Relaxed structures: Ca2Ir3O8

In Ca2Ir3O8, one Ca atom in 4 was replaced by Na or Ag. All runs used one cell of 26 atoms, in which the atoms and the lattice relaxed.

Ca2Ir3O8 (R-3m), relaxed in SG4 (VASP):
{"group": "R-3m", "cell": {"a": 6.267, "c": 14.891}, "sites": [["Ca", "6c", 0, 0, 0.3535], ["Ir", "9d", 0, 0.5, 0.5], ["O", "6c", 0, 0, 0.1046], ["O", "18h", 0.0353, 0.5177, 0.9019]]}

Na substituting for Ca in Ca2Ir3O8 (R-3m), 1 in 4, relaxed in r2SCAN (VASP):
{"group": "R3m", "cell": {"a": 6.259, "c": 30.154}, "sites": [["Ca", "3a", 0, 0, 0.3227], ["Ca", "3a", 0, 0, 0.6773], ["Ca", "3a", 0, 0, 0.8243], ["Ir", "9b", 0.0027, 0.5013, 0.7504], ["Ir", "9b", 0.1674, 0.3347, 0.5831], ["Na", "3a", 0, 0, 0.1778], ["O", "3a", 0, 0, 0.0508], ["O", "3a", 0, 0, 0.4468], ["O", "3a", 0, 0, 0.5525], ["O", "3a", 0, 0, 0.9483], ["O", "9b", 0.0351, 0.5175, 0.5499], ["O", "9b", 0.0378, 0.5189, 0.0489], ["O", "9b", 0.1811, 0.3622, 0.7828], ["O", "9b", 0.1853, 0.3706, 0.2846]]}

Na substituting for Ca in Ca2Ir3O8 (R-3m), 1 in 4, relaxed in PBEsol (VASP):
{"group": "R3m", "cell": {"a": 6.246, "c": 29.91}, "sites": [["Ca", "3a", 0, 0, 0.1756], ["Ca", "3a", 0, 0, 0.3226], ["Ca", "3a", 0, 0, 0.6773], ["Ir", "9b", 0.0013, 0.5006, 0.75], ["Ir", "9b", 0.1681, 0.3361, 0.5831], ["Na", "3a", 0, 0, 0.8217], ["O", "3a", 0, 0, 0.052], ["O", "3a", 0, 0, 0.447], ["O", "3a", 0, 0, 0.554], ["O", "3a", 0, 0, 0.9492], ["O", "9b", 0.0282, 0.5141, 0.5507], ["O", "9b", 0.0372, 0.5186, 0.0485], ["O", "9b", 0.1847, 0.3695, 0.7833], ["O", "9b", 0.1856, 0.3713, 0.2847]]}

Na substituting for Ca in Ca2Ir3O8 (R-3m), 1 in 4, relaxed in SG4 (VASP):
{"group": "R3m", "cell": {"a": 6.242, "c": 30.026}, "sites": [["Ca", "3a", 0, 0, 0.3229], ["Ca", "3a", 0, 0, 0.6773], ["Ca", "3a", 0, 0, 0.8246], ["Ir", "9b", 0.0029, 0.5015, 0.7501], ["Ir", "9b", 0.1674, 0.3348, 0.5834], ["Na", "3a", 0, 0, 0.1782], ["O", "3a", 0, 0, 0.0507], ["O", "3a", 0, 0, 0.4458], ["O", "3a", 0, 0, 0.5534], ["O", "3a", 0, 0, 0.9482], ["O", "9b", 0.0362, 0.5181, 0.5502], ["O", "9b", 0.038, 0.519, 0.0487], ["O", "9b", 0.1807, 0.3614, 0.7825], ["O", "9b", 0.1853, 0.3706, 0.2848]]}

Ag substituting for Ca in Ca2Ir3O8 (R-3m), 1 in 4, relaxed in r2SCAN (VASP):
{"group": "R3m", "cell": {"a": 6.262, "c": 30.275}, "sites": [["Ag", "3a", 0, 0, 0.1849], ["Ca", "3a", 0, 0, 0.3236], ["Ca", "3a", 0, 0, 0.6774], ["Ca", "3a", 0, 0, 0.8234], ["Ir", "9b", 0.0013, 0.5007, 0.2502], ["Ir", "9b", 0.003, 0.5015, 0.75], ["O", "3a", 0, 0, 0.0503], ["O", "3a", 0, 0, 0.4459], ["O", "3a", 0, 0, 0.5506], ["O", "3a", 0, 0, 0.9476], ["O", "9b", 0.0368, 0.5184, 0.0487], ["O", "9b", 0.0415, 0.5208, 0.5498], ["O", "9b", 0.1812, 0.3625, 0.7823], ["O", "9b", 0.1835, 0.3669, 0.2844]]}

Ag substituting for Ca in Ca2Ir3O8 (R-3m), 1 in 4, relaxed in PBEsol (VASP):
{"group": "R3m", "cell": {"a": 6.244, "c": 29.973}, "sites": [["Ag", "3a", 0, 0, 0.8146], ["Ca", "3a", 0, 0, 0.1767], ["Ca", "3a", 0, 0, 0.3225], ["Ca", "3a", 0, 0, 0.6764], ["Ir", "9b", 0.1675, 0.335, 0.0832], ["Ir", "9b", 0.1683, 0.3365, 0.5834], ["O", "3a", 0, 0, 0.0529], ["O", "3a", 0, 0, 0.4494], ["O", "3a", 0, 0, 0.5547], ["O", "3a", 0, 0, 0.9497], ["O", "9b", 0.0295, 0.5148, 0.5507], ["O", "9b", 0.0336, 0.5168, 0.0487], ["O", "9b", 0.1849, 0.3697, 0.2847], ["O", "9b", 0.187, 0.3741, 0.7836]]}

Ag substituting for Ca in Ca2Ir3O8 (R-3m), 1 in 4, relaxed in SG4 (VASP):
{"group": "R3m", "cell": {"a": 6.24, "c": 30.091}, "sites": [["Ag", "3a", 0, 0, 0.8148], ["Ca", "3a", 0, 0, 0.1765], ["Ca", "3a", 0, 0, 0.3226], ["Ca", "3a", 0, 0, 0.6763], ["Ir", "9b", 0.1676, 0.3351, 0.0831], ["Ir", "9b", 0.1683, 0.3367, 0.5835], ["O", "3a", 0, 0, 0.053], ["O", "3a", 0, 0, 0.4493], ["O", "3a", 0, 0, 0.5549], ["O", "3a", 0, 0, 0.9497], ["O", "9b", 0.029, 0.5145, 0.5509], ["O", "9b", 0.0335, 0.5168, 0.0487], ["O", "9b", 0.1849, 0.3698, 0.2847], ["O", "9b", 0.1872, 0.3744, 0.7834]]}
